Relaxed structures from a DFT study of W at the coincidence interface of Mo(110) with N-terminated WC-type TaN(0001)

They can include metastable forms and reference structures, such as a clean host or a free molecule. Learned potentials proposed many of the starting structures, and made any amorphous part.

A periodic cell (Mo88N56Ta42W), relaxed in r2SCAN with the first 43 atoms held:
187
Lattice="0 7.7175 0 -13.6428 0 0 0.6107 1.8029 22.695" pbc="T T T"
Ta -2.503 2.002 19.205
Ta -5.38 2.527 19.199
Ta -0.578 4.255 19.222
Ta -3.467 4.739 19.202
Ta -6.343 5.292 19.223
Ta -1.54 6.986 19.209
Ta -4.421 7.488 19.194
Ta -7.311 8.058 19.226
Ta 0.396 9.234 19.241
Ta -8.296 3.112 19.259
Ta -11.268 3.704 19.316
Ta -9.288 5.874 19.284
Ta -12.262 6.477 19.276
Ta -10.272 8.638 19.3
N -6.949 1.996 20.497
N -7.91 4.771 20.52
N -5.987 6.945 20.514
N -8.869 7.511 20.513
N -9.873 2.564 20.58
N -13.005 3.226 20.629
N -2.207 3.646 20.614
N -5.044 4.138 20.58
N -0.305 5.943 20.621
N -3.147 6.373 20.606
N -12.034 8.201 20.637
N -1.248 8.647 20.626
N -4.09 9.1 20.596
N -10.993 5.407 20.696
Mo -2.553 1.939 22.058
Mo -5.4 2.187 22.071
Mo -0.736 4.326 22.074
Mo -3.5 4.634 22.053
Mo -12.505 6.724 22.143
Mo -1.613 6.983 22.061
Mo -4.436 7.294 22.051
Mo 0.211 9.377 22.099
Mo -10.798 1.793 22.237
Mo -8.129 2.03 22.219
Mo -9.119 4.539 22.16
Mo -6.352 4.677 22.176
Mo -9.86 7.12 22.222
Mo -7.203 7.239 22.205
Mo -11.783 4.179 22.285
Mo -2.375 1.404 1.63
Mo -7.855 1.486 1.622
Mo -5.092 1.486 1.608
Mo -3.273 4.012 1.608
Mo -6.009 4.062 1.603
Mo -1.459 6.509 1.64
Mo -6.918 6.636 1.624
Mo -4.185 6.613 1.599
Mo -11.496 3.93 1.745
Mo -0.557 3.91 1.679
Mo -8.783 4.029 1.654
Mo -12.416 6.471 1.734
Mo -9.679 6.581 1.734
Mo -13.321 1.317 1.756
Mo -10.59 1.396 1.76
Mo -9.654 2.697 3.934
Mo -1.493 2.733 3.91
Mo -6.932 2.752 3.873
Mo -4.208 2.756 3.856
Mo -13.316 5.276 3.94
Mo -10.567 5.266 3.947
Mo -7.835 5.302 3.889
Mo -5.112 5.333 3.861
Mo -2.397 5.312 3.884
Mo -8.744 7.857 3.921
Mo -6.022 7.907 3.863
Mo -3.3 7.891 3.871
Mo -0.583 7.861 3.928
Mo -12.409 2.699 3.966
Mo -11.486 7.837 3.966
Mo -7.832 1.411 6.12
Mo -5.119 1.441 6.075
Mo -2.392 1.466 6.106
Mo -8.747 3.979 6.133
Mo -6.028 4.001 6.068
Mo -3.293 4.036 6.098
Mo -9.661 6.55 6.14
Mo -6.93 6.565 6.091
Mo -4.208 6.596 6.091
Mo -1.488 6.611 6.133
Mo -13.318 1.446 6.169
Mo -10.578 1.41 6.154
Mo -11.492 3.991 6.162
Mo -0.585 4.032 6.158
Mo -12.406 6.576 6.167
Mo -9.657 2.613 8.349
Mo -4.201 2.796 8.278
Mo -7.857 5.191 8.329
Mo -5.125 5.304 8.293
Mo -8.761 7.756 8.332
Mo -6.043 7.816 8.345
Mo -3.299 7.985 8.328
Mo -6.946 2.637 8.356
Mo -12.366 2.693 8.414
Mo -1.479 2.83 8.402
Mo -10.552 5.199 8.375
Mo -13.283 5.315 8.415
W -2.392 5.419 8.375
Mo -11.454 7.798 8.398
Mo -0.56 7.933 8.413
Mo -10.268 1.03 10.641
Mo -13.166 1.425 10.632
Mo -2.436 1.786 10.608
Mo -5.342 2.53 10.632
Mo -8.334 3.239 10.646
Mo -11.237 3.748 10.641
Mo -0.487 4.107 10.621
Mo -3.41 4.544 10.629
Mo -6.349 5.37 10.64
Mo -9.304 6.007 10.642
Mo -12.205 6.45 10.64
Mo -1.461 6.792 10.608
Mo -4.368 7.371 10.633
Mo -7.349 8.172 10.648
N -4.108 1.389 12.01
N -2.128 3.583 12.037
N -5.108 4.194 12.032
N -3.112 6.328 12.018
N -6.091 6.995 12.049
N -1.156 8.562 12.047
N -7.066 2.064 12.063
N -9.954 2.636 12.069
N -12.854 3.109 12.064
N -8.032 4.84 12.069
N -10.917 5.376 12.067
N -0.183 5.831 12.059
N -8.994 7.603 12.07
N -11.884 8.104 12.067
Ta -2.482 1.964 13.443
Ta -5.416 2.549 13.449
Ta -3.459 4.722 13.444
Ta -1.503 6.934 13.45
Ta -4.436 7.491 13.444
Ta -13.198 1.453 13.468
Ta -8.34 3.149 13.476
Ta -11.253 3.69 13.482
Ta -0.527 4.192 13.46
Ta -6.393 5.327 13.459
Ta -9.311 5.908 13.481
Ta -12.225 6.432 13.476
Ta -7.367 8.1 13.468
Ta -10.283 8.661 13.483
N -4.107 1.439 14.881
N -7.036 2.02 14.909
N -9.96 2.585 14.935
N -12.872 3.116 14.92
N -2.154 3.642 14.887
N -5.085 4.203 14.889
N -8.013 4.785 14.922
N -10.931 5.336 14.935
N -0.203 5.862 14.908
N -3.13 6.396 14.881
N -6.06 6.97 14.898
N -8.988 7.545 14.929
N -11.901 8.086 14.928
N -1.179 8.61 14.895
Ta -2.483 1.997 16.324
Ta -5.408 2.549 16.327
Ta -0.534 4.217 16.345
Ta -3.458 4.75 16.322
Ta -6.384 5.311 16.34
Ta -1.509 6.965 16.332
Ta -4.432 7.506 16.32
Ta 0.44 1.468 16.359
Ta -8.335 3.12 16.368
Ta -11.257 3.68 16.39
Ta -9.31 5.88 16.38
Ta -12.23 6.434 16.376
Ta -7.36 8.074 16.351
Ta -10.284 8.64 16.386
N -4.1 1.438 17.747
N -7.023 2.004 17.767
N -9.96 2.574 17.827
N -12.885 3.143 17.806
N -2.163 3.657 17.761
N -5.073 4.195 17.755
N -8.003 4.768 17.789
N -10.941 5.336 17.838
N -0.217 5.889 17.787
N -3.131 6.402 17.75
N -6.044 6.954 17.756
N -8.984 7.526 17.803
N -11.914 8.101 17.818
N -1.19 8.632 17.771

A periodic cell (Mo88N56Ta42W), relaxed in r2SCAN with the first 43 atoms held:
187
Lattice="0 7.7175 0 -13.6428 0 0 0.6107 1.8029 22.695" pbc="T T T"
Ta -2.503 2.002 19.205
Ta -5.38 2.527 19.199
Ta -0.578 4.255 19.222
Ta -3.467 4.739 19.202
Ta -6.343 5.292 19.223
Ta -1.54 6.986 19.209
Ta -4.421 7.488 19.194
Ta -7.311 8.058 19.226
Ta 0.396 9.234 19.241
Ta -8.296 3.112 19.259
Ta -11.268 3.704 19.316
Ta -9.288 5.874 19.284
Ta -12.262 6.477 19.276
Ta -10.272 8.638 19.3
N -6.949 1.996 20.497
N -7.91 4.771 20.52
N -5.987 6.945 20.514
N -8.869 7.511 20.513
N -9.873 2.564 20.58
N -13.005 3.226 20.629
N -2.207 3.646 20.614
N -5.044 4.138 20.58
N -0.305 5.943 20.621
N -3.147 6.373 20.606
N -12.034 8.201 20.637
N -1.248 8.647 20.626
N -4.09 9.1 20.596
N -10.993 5.407 20.696
Mo -2.553 1.939 22.058
Mo -5.4 2.187 22.071
Mo -0.736 4.326 22.074
Mo -3.5 4.634 22.053
Mo -12.505 6.724 22.143
Mo -1.613 6.983 22.061
Mo -4.436 7.294 22.051
Mo 0.211 9.377 22.099
Mo -10.798 1.793 22.237
Mo -8.129 2.03 22.219
Mo -9.119 4.539 22.16
Mo -6.352 4.677 22.176
Mo -9.86 7.12 22.222
Mo -7.203 7.239 22.205
Mo -11.783 4.179 22.285
Mo -2.374 1.403 1.629
Mo -7.854 1.485 1.622
Mo -5.092 1.485 1.608
Mo -3.272 4.011 1.608
Mo -6.009 4.06 1.604
Mo -1.459 6.508 1.64
Mo -6.918 6.635 1.624
Mo -4.185 6.611 1.599
Mo -11.495 3.928 1.745
Mo -0.557 3.909 1.678
Mo -8.782 4.028 1.654
Mo -12.415 6.471 1.734
Mo -9.679 6.58 1.734
Mo -13.32 1.316 1.756
Mo -10.589 1.395 1.76
Mo -9.653 2.694 3.934
Mo -6.931 2.749 3.874
Mo -1.493 2.73 3.908
Mo -4.208 2.754 3.856
Mo -13.315 5.275 3.939
Mo -10.567 5.264 3.947
Mo -7.835 5.3 3.889
Mo -5.111 5.33 3.862
Mo -2.396 5.309 3.885
Mo -8.743 7.854 3.922
Mo -6.022 7.905 3.862
Mo -3.3 7.888 3.87
Mo -0.583 7.858 3.93
Mo -12.407 2.696 3.965
Mo -11.486 7.835 3.967
Mo -7.832 1.407 6.121
Mo -5.119 1.437 6.074
Mo -2.389 1.463 6.107
Mo -8.745 3.975 6.134
Mo -6.027 3.997 6.069
Mo -3.293 4.03 6.099
Mo -9.661 6.547 6.14
Mo -6.928 6.56 6.093
Mo -4.208 6.593 6.089
Mo -1.489 6.607 6.133
Mo -13.317 1.443 6.168
Mo -10.577 1.406 6.154
Mo -11.491 3.99 6.161
Mo -0.583 4.03 6.156
Mo -12.407 6.572 6.169
Mo -9.655 2.609 8.35
Mo -4.202 2.787 8.277
Mo -7.857 5.186 8.329
Mo -5.124 5.293 8.298
Mo -8.76 7.752 8.332
Mo -6.041 7.805 8.347
Mo -3.297 7.981 8.325
Mo -6.944 2.63 8.356
Mo -12.365 2.692 8.412
W -1.475 2.825 8.397
Mo -10.551 5.195 8.375
Mo -13.284 5.311 8.417
Mo -2.395 5.416 8.374
Mo -11.453 7.794 8.399
Mo -0.56 7.932 8.413
Mo -10.269 1.031 10.641
Mo -13.166 1.423 10.632
Mo -2.437 1.786 10.611
Mo -5.343 2.537 10.633
Mo -8.336 3.241 10.646
Mo -11.238 3.748 10.642
Mo -0.491 4.105 10.62
Mo -3.411 4.558 10.626
Mo -6.353 5.377 10.638
Mo -9.305 6.008 10.642
Mo -12.205 6.45 10.639
Mo -1.46 6.797 10.613
Mo -4.369 7.377 10.633
Mo -7.351 8.175 10.648
N -4.112 1.393 12.012
N -2.132 3.582 12.032
N -5.106 4.199 12.031
N -3.113 6.332 12.019
N -1.155 8.562 12.048
N -7.066 2.067 12.063
N -9.955 2.637 12.069
N -12.854 3.108 12.066
N -8.032 4.843 12.069
N -10.918 5.377 12.067
N -0.184 5.833 12.059
N -6.092 6.998 12.05
N -8.994 7.605 12.07
N -11.885 8.105 12.065
Ta -2.483 1.966 13.443
Ta -5.416 2.552 13.449
Ta -3.46 4.724 13.443
Ta -4.437 7.493 13.444
Ta -13.198 1.454 13.468
Ta -8.34 3.151 13.476
Ta -11.254 3.691 13.482
Ta -0.528 4.193 13.46
Ta -6.393 5.329 13.459
Ta -9.312 5.91 13.481
Ta -12.225 6.433 13.476
Ta -1.504 6.935 13.451
Ta -7.368 8.102 13.468
Ta -10.284 8.663 13.482
N -4.108 1.441 14.881
N -7.037 2.022 14.909
N -9.961 2.586 14.935
N -12.872 3.117 14.92
N -2.155 3.643 14.886
N -5.085 4.205 14.889
N -8.013 4.786 14.922
N -10.931 5.337 14.935
N -0.203 5.863 14.907
N -3.131 6.398 14.882
N -6.061 6.971 14.898
N -8.988 7.546 14.929
N -11.901 8.087 14.928
N -1.179 8.611 14.895
Ta -2.483 1.998 16.324
Ta -5.408 2.55 16.327
Ta -0.535 4.218 16.345
Ta -3.458 4.751 16.322
Ta -6.384 5.312 16.34
Ta -1.509 6.966 16.332
Ta -4.432 7.507 16.32
Ta 0.439 1.469 16.359
Ta -8.336 3.121 16.368
Ta -11.257 3.681 16.39
Ta -9.311 5.881 16.38
Ta -12.23 6.434 16.375
Ta -7.36 8.075 16.351
Ta -10.285 8.641 16.386
N -4.1 1.438 17.748
N -7.023 2.005 17.767
N -9.961 2.575 17.827
N -12.885 3.143 17.806
N -2.163 3.657 17.761
N -5.073 4.195 17.755
N -8.003 4.768 17.789
N -10.941 5.336 17.838
N -0.217 5.889 17.787
N -3.131 6.403 17.75
N -6.044 6.955 17.756
N -8.984 7.527 17.803
N -11.914 8.102 17.818
N -1.191 8.632 17.771

A periodic cell (Mo88N56Ta42W), relaxed in r2SCAN with the first 43 atoms held:
187
Lattice="0 7.7175 0 -13.6428 0 0 0.6107 1.8029 22.695" pbc="T T T"
Ta -2.503 2.002 19.205
Ta -5.38 2.527 19.199
Ta -0.578 4.255 19.222
Ta -3.467 4.739 19.202
Ta -6.343 5.292 19.223
Ta -1.54 6.986 19.209
Ta -4.421 7.488 19.194
Ta -7.311 8.058 19.226
Ta 0.396 9.234 19.241
Ta -8.296 3.112 19.259
Ta -11.268 3.704 19.316
Ta -9.288 5.874 19.284
Ta -12.262 6.477 19.276
Ta -10.272 8.638 19.3
N -6.949 1.996 20.497
N -7.91 4.771 20.52
N -5.987 6.945 20.514
N -8.869 7.511 20.513
N -9.873 2.564 20.58
N -13.005 3.226 20.629
N -2.207 3.646 20.614
N -5.044 4.138 20.58
N -0.305 5.943 20.621
N -3.147 6.373 20.606
N -12.034 8.201 20.637
N -1.248 8.647 20.626
N -4.09 9.1 20.596
N -10.993 5.407 20.696
Mo -2.553 1.939 22.058
Mo -5.4 2.187 22.071
Mo -0.736 4.326 22.074
Mo -3.5 4.634 22.053
Mo -12.505 6.724 22.143
Mo -1.613 6.983 22.061
Mo -4.436 7.294 22.051
Mo 0.211 9.377 22.099
Mo -10.798 1.793 22.237
Mo -8.129 2.03 22.219
Mo -9.119 4.539 22.16
Mo -6.352 4.677 22.176
Mo -9.86 7.12 22.222
Mo -7.203 7.239 22.205
Mo -11.783 4.179 22.285
Mo -2.373 1.401 1.629
Mo -7.854 1.483 1.622
Mo -5.092 1.483 1.608
Mo -3.272 4.009 1.607
Mo -6.008 4.059 1.604
Mo -1.458 6.506 1.64
Mo -6.918 6.633 1.624
Mo -4.184 6.61 1.599
Mo -11.495 3.927 1.745
Mo -0.557 3.908 1.678
Mo -8.782 4.027 1.654
Mo -12.415 6.469 1.734
Mo -9.678 6.578 1.734
Mo -13.32 1.313 1.756
Mo -10.589 1.392 1.76
Mo -9.653 2.691 3.934
Mo -6.932 2.746 3.874
Mo -1.493 2.727 3.909
Mo -4.207 2.75 3.856
Mo -13.316 5.27 3.94
Mo -10.567 5.26 3.946
Mo -7.835 5.296 3.89
Mo -5.111 5.326 3.861
Mo -2.397 5.306 3.885
Mo -8.742 7.851 3.922
Mo -6.022 7.901 3.862
Mo -3.299 7.884 3.87
Mo -0.582 7.853 3.93
Mo -12.409 2.692 3.964
Mo -11.486 7.831 3.967
Mo -7.831 1.401 6.12
Mo -5.118 1.431 6.074
Mo -2.39 1.456 6.106
Mo -8.746 3.971 6.135
Mo -6.025 3.99 6.069
Mo -3.294 4.025 6.097
Mo -9.662 6.541 6.14
Mo -6.926 6.554 6.093
Mo -4.208 6.587 6.089
Mo -1.489 6.602 6.133
Mo -13.317 1.439 6.169
Mo -10.577 1.402 6.153
Mo -11.492 3.984 6.161
Mo -0.585 4.024 6.156
Mo -12.406 6.568 6.169
Mo -4.199 2.777 8.278
Mo -7.852 5.178 8.326
Mo -5.122 5.281 8.301
Mo -8.76 7.744 8.332
Mo -6.04 7.796 8.347
Mo -3.296 7.972 8.324
Mo -9.653 2.605 8.35
Mo -6.944 2.62 8.353
Mo -12.366 2.691 8.414
Mo -1.477 2.823 8.398
W -10.55 5.19 8.379
Mo -13.285 5.31 8.417
Mo -2.394 5.411 8.372
Mo -11.452 7.793 8.4
Mo -0.559 7.93 8.412
Mo -10.269 1.035 10.642
Mo -13.167 1.424 10.632
Mo -2.436 1.795 10.608
Mo -5.345 2.547 10.63
Mo -8.335 3.245 10.647
Mo -11.239 3.75 10.641
Mo -0.491 4.108 10.622
Mo -3.41 4.567 10.627
Mo -6.355 5.384 10.641
Mo -9.307 6.012 10.644
Mo -12.203 6.449 10.638
Mo -1.46 6.8 10.612
Mo -4.368 7.385 10.633
Mo -7.352 8.181 10.648
N -4.111 1.398 12.009
N -2.133 3.587 12.033
N -5.107 4.205 12.033
N -3.114 6.335 12.018
N -1.157 8.564 12.046
N -7.067 2.072 12.062
N -9.954 2.64 12.07
N -12.855 3.11 12.066
N -8.032 4.846 12.069
N -10.917 5.378 12.068
N -0.183 5.834 12.058
N -6.093 7.004 12.051
N -8.994 7.61 12.07
N -11.885 8.106 12.067
Ta -2.484 1.969 13.442
Ta -5.417 2.556 13.448
Ta -3.461 4.727 13.444
Ta -1.504 6.938 13.45
Ta -4.438 7.497 13.444
Ta -13.198 1.456 13.468
Ta -8.34 3.154 13.476
Ta -11.254 3.693 13.483
Ta -0.529 4.195 13.46
Ta -6.394 5.333 13.46
Ta -9.312 5.913 13.482
Ta -12.225 6.435 13.476
Ta -7.368 8.106 13.468
Ta -10.284 8.665 13.483
N -4.108 1.443 14.881
N -7.037 2.024 14.909
N -9.961 2.588 14.936
N -12.873 3.119 14.92
N -2.155 3.645 14.886
N -5.085 4.207 14.889
N -8.013 4.789 14.922
N -10.932 5.339 14.935
N -0.204 5.865 14.907
N -3.131 6.4 14.881
N -6.061 6.974 14.898
N -8.988 7.549 14.93
N -11.902 8.089 14.928
N -1.18 8.613 14.894
Ta -2.484 2 16.324
Ta -5.408 2.551 16.326
Ta -0.535 4.219 16.345
Ta -3.458 4.752 16.322
Ta -6.384 5.313 16.341
Ta -1.509 6.967 16.332
Ta -4.432 7.508 16.32
Ta 0.439 1.47 16.359
Ta -8.336 3.122 16.368
Ta -11.257 3.682 16.39
Ta -9.311 5.882 16.381
Ta -12.23 6.436 16.376
Ta -7.36 8.076 16.351
Ta -10.285 8.642 16.386
N -4.1 1.439 17.747
N -7.023 2.005 17.767
N -9.961 2.575 17.827
N -12.885 3.143 17.806
N -2.164 3.658 17.761
N -5.073 4.196 17.755
N -8.003 4.769 17.789
N -10.941 5.337 17.838
N -0.217 5.89 17.787
N -3.131 6.403 17.75
N -6.044 6.955 17.756
N -8.984 7.528 17.803
N -11.914 8.102 17.818
N -1.191 8.633 17.771

A periodic cell (Mo88N56Ta42W), relaxed in r2SCAN with the first 43 atoms held:
187
Lattice="0 7.7175 0 -13.6428 0 0 0.6107 1.8029 22.695" pbc="T T T"
Ta -2.503 2.002 19.205
Ta -5.38 2.527 19.199
Ta -0.578 4.255 19.222
Ta -3.467 4.739 19.202
Ta -6.343 5.292 19.223
Ta -1.54 6.986 19.209
Ta -4.421 7.488 19.194
Ta -7.311 8.058 19.226
Ta 0.396 9.234 19.241
Ta -8.296 3.112 19.259
Ta -11.268 3.704 19.316
Ta -9.288 5.874 19.284
Ta -12.262 6.477 19.276
Ta -10.272 8.638 19.3
N -6.949 1.996 20.497
N -7.91 4.771 20.52
N -5.987 6.945 20.514
N -8.869 7.511 20.513
N -9.873 2.564 20.58
N -13.005 3.226 20.629
N -2.207 3.646 20.614
N -5.044 4.138 20.58
N -0.305 5.943 20.621
N -3.147 6.373 20.606
N -12.034 8.201 20.637
N -1.248 8.647 20.626
N -4.09 9.1 20.596
N -10.993 5.407 20.696
Mo -2.553 1.939 22.058
Mo -5.4 2.187 22.071
Mo -0.736 4.326 22.074
Mo -3.5 4.634 22.053
Mo -12.505 6.724 22.143
Mo -1.613 6.983 22.061
Mo -4.436 7.294 22.051
Mo 0.211 9.377 22.099
Mo -10.798 1.793 22.237
Mo -8.129 2.03 22.219
Mo -9.119 4.539 22.16
Mo -6.352 4.677 22.176
Mo -9.86 7.12 22.222
Mo -7.203 7.239 22.205
Mo -11.783 4.179 22.285
Mo -2.374 1.402 1.629
Mo -7.854 1.484 1.622
Mo -5.092 1.484 1.608
Mo -3.272 4.01 1.608
Mo -6.008 4.059 1.604
Mo -1.458 6.507 1.64
Mo -6.918 6.633 1.624
Mo -4.185 6.61 1.599
Mo -11.495 3.927 1.745
Mo -0.557 3.908 1.678
Mo -8.782 4.027 1.654
Mo -12.416 6.469 1.734
Mo -9.679 6.579 1.734
Mo -13.32 1.315 1.756
Mo -10.589 1.393 1.76
Mo -9.653 2.693 3.933
Mo -6.932 2.747 3.873
Mo -1.493 2.727 3.91
Mo -4.208 2.752 3.856
Mo -13.316 5.271 3.939
Mo -10.567 5.261 3.947
Mo -7.835 5.298 3.89
Mo -5.111 5.328 3.861
Mo -2.397 5.307 3.885
Mo -8.743 7.852 3.923
Mo -6.022 7.902 3.862
Mo -3.3 7.886 3.87
Mo -0.583 7.855 3.929
Mo -12.408 2.694 3.966
Mo -11.486 7.832 3.966
Mo -7.831 1.404 6.12
Mo -5.118 1.433 6.074
Mo -2.391 1.458 6.107
Mo -8.746 3.971 6.133
Mo -6.026 3.993 6.069
Mo -3.294 4.027 6.098
Mo -9.661 6.545 6.141
Mo -6.927 6.555 6.093
Mo -4.209 6.589 6.089
Mo -1.49 6.603 6.132
Mo -13.317 1.441 6.168
Mo -10.578 1.403 6.154
Mo -11.492 3.986 6.161
Mo -0.585 4.026 6.158
Mo -12.407 6.57 6.167
Mo -4.2 2.78 8.278
Mo -7.856 5.18 8.328
Mo -5.123 5.285 8.3
Mo -8.756 7.747 8.331
Mo -6.04 7.8 8.347
Mo -3.297 7.974 8.324
Mo -9.656 2.605 8.35
Mo -6.945 2.624 8.354
Mo -12.364 2.692 8.415
Mo -1.477 2.825 8.399
Mo -10.55 5.194 8.376
Mo -13.284 5.313 8.417
Mo -2.394 5.412 8.373
W -11.454 7.793 8.399
Mo -0.561 7.931 8.412
Mo -10.27 1.031 10.642
Mo -13.165 1.423 10.63
Mo -2.436 1.795 10.608
Mo -5.344 2.543 10.631
Mo -8.336 3.243 10.646
Mo -11.238 3.749 10.643
Mo -0.49 4.108 10.621
Mo -3.41 4.564 10.627
Mo -6.353 5.382 10.639
Mo -9.303 6.009 10.643
Mo -12.205 6.451 10.639
Mo -1.46 6.798 10.613
Mo -4.368 7.384 10.633
Mo -7.351 8.179 10.649
N -4.11 1.397 12.009
N -2.132 3.586 12.033
N -5.107 4.203 12.032
N -3.114 6.334 12.019
N -1.156 8.564 12.046
N -7.066 2.07 12.063
N -9.955 2.64 12.069
N -12.854 3.11 12.065
N -8.033 4.846 12.067
N -10.917 5.378 12.069
N -0.185 5.833 12.06
N -6.092 7.002 12.051
N -8.994 7.606 12.07
N -11.883 8.105 12.067
Ta -2.483 1.968 13.442
Ta -5.416 2.555 13.449
Ta -3.46 4.726 13.444
Ta -4.437 7.496 13.444
Ta -13.198 1.455 13.468
Ta -8.34 3.153 13.476
Ta -11.254 3.693 13.483
Ta -0.529 4.194 13.46
Ta -6.394 5.332 13.459
Ta -9.312 5.912 13.482
Ta -12.225 6.434 13.477
Ta -1.504 6.937 13.45
Ta -7.368 8.105 13.469
Ta -10.283 8.664 13.483
N -4.108 1.442 14.881
N -7.037 2.024 14.909
N -9.96 2.588 14.935
N -12.872 3.118 14.92
N -2.155 3.645 14.886
N -5.085 4.206 14.889
N -8.013 4.788 14.922
N -10.931 5.338 14.936
N -0.204 5.864 14.907
N -3.131 6.399 14.882
N -6.061 6.973 14.898
N -8.988 7.548 14.93
N -11.902 8.088 14.928
N -1.179 8.612 14.894
Ta -2.483 1.999 16.324
Ta -5.408 2.551 16.326
Ta -0.535 4.218 16.345
Ta -3.458 4.752 16.322
Ta -6.384 5.313 16.34
Ta -1.509 6.967 16.332
Ta -4.432 7.508 16.32
Ta 0.439 1.469 16.359
Ta -8.336 3.122 16.368
Ta -11.257 3.681 16.39
Ta -9.311 5.882 16.381
Ta -12.23 6.435 16.376
Ta -7.36 8.076 16.351
Ta -10.285 8.642 16.386
N -4.1 1.439 17.747
N -7.023 2.005 17.767
N -9.961 2.575 17.827
N -12.885 3.143 17.806
N -2.163 3.658 17.761
N -5.073 4.196 17.755
N -8.003 4.769 17.789
N -10.941 5.337 17.838
N -0.217 5.89 17.787
N -3.131 6.403 17.75
N -6.044 6.955 17.756
N -8.984 7.527 17.803
N -11.914 8.102 17.818
N -1.191 8.633 17.771
